Relaxed surfaces of Y2I3 (C2/m)

Miller indices refer to the conventional cell with roughly a = 20.4 Å, b = 4.1 Å, c = 12.4 Å, beta = 126.0°. A slab's termination, or an adsorbate's site, needn't be the most stable one. Unless it was free, the lattice is the bulk crystal's, which may come from another functional.

A (40-1) slab (18 I and 12 Y atoms), relaxed in r2SCAN+rVV10 with the first 16 atoms held:
30
Lattice="4.0228 0 0 2.0114 19.8155 0 0 0 31.0985" pbc="T T F"
I 2.011 12.653 12.117
Y 2.011 3.367 12.572
I 4.023 1.062 13.099
I 2.011 16.302 13.533
Y 4.023 13.998 14.06
I 4.023 4.712 14.515
Y 2.011 10.725 14.467
I 4.023 8.35 14.953
I 4.023 18.31 16.146
I 2.011 2.132 16.583
Y 2.011 15.935 16.632
Y 4.023 12.662 17.039
I 2.011 10.357 17.565
I 2.011 5.782 18
Y 4.023 3.477 18.526
I 2.011 14.007 18.982
I 4.023 3.129 7.549
I 4.023 6.855 8.961
I 4.023 19.169 9.419
Y 2.011 4.58 9.533
Y 4.023 1.511 10.104
I 2.011 8.954 11.636
Y 4.023 6.597 12.099
Y 2.011 0.247 18.999
I 2.011 17.705 19.462
Y 2.011 5.333 20.995
Y 4.023 2.264 21.565
I 4.023 7.49 21.679
I 4.023 19.805 22.137
I 2.011 3.715 23.55

A (40-3) slab (18 I and 12 Y atoms), relaxed in r2SCAN+rVV10:
30
Lattice="4.0228 0 0 2.0114 24.9147 0 0 0 29.4783" pbc="T T F"
I 4.023 8.254 7.498
I 4.023 4.627 9.058
I 2.011 12.077 9.097
Y 2.011 6.919 9.559
Y 4.023 9.994 9.969
I 4.023 23.418 11.232
I 4.023 1.813 11.533
Y 4.023 5.009 12.163
Y 2.011 8.244 12.563
I 4.023 19.873 12.79
I 4.023 10.665 12.914
Y 2.011 22.195 13.25
Y 2.011 0.527 13.613
I 2.011 3.734 14.239
I 4.023 7.038 14.562
I 2.011 13.748 14.916
I 4.023 17.051 15.239
Y 4.023 20.259 15.866
Y 2.011 23.505 16.228
I 2.011 10.12 16.564
I 2.011 0.913 16.688
Y 4.023 12.542 16.915
Y 2.011 15.777 17.315
I 2.011 18.973 17.945
I 4.023 22.282 18.246
Y 2.011 10.792 19.51
Y 4.023 13.866 19.919
I 4.023 8.708 20.381
I 2.011 16.158 20.42
I 2.011 12.532 21.98

A (20-1) slab (12 I and 8 Y atoms), relaxed in r2SCAN+rVV10:
20
Lattice="4.0228 0 0 2.0114 10.3126 0 0 0 30.0918" pbc="T T F"
I 4.023 8.319 7.574
I 4.023 4.466 7.783
Y 2.011 6.467 9.047
I 4.023 0.983 9.055
Y 4.023 9.363 10.513
Y 4.023 3.743 10.807
I 2.011 1.814 12.28
Y 2.011 6.613 12.31
I 4.023 8.655 13.496
I 4.023 4.76 13.774
I 4.023 0.77 16.318
I 2.011 7.187 16.596
I 2.011 3.715 17.812
Y 4.023 9.229 17.781
Y 4.023 1.786 19.285
Y 2.011 6.479 19.579
I 4.023 4.546 21.036
Y 4.023 9.375 21.045
I 4.023 1.063 22.309
I 2.011 7.523 22.517
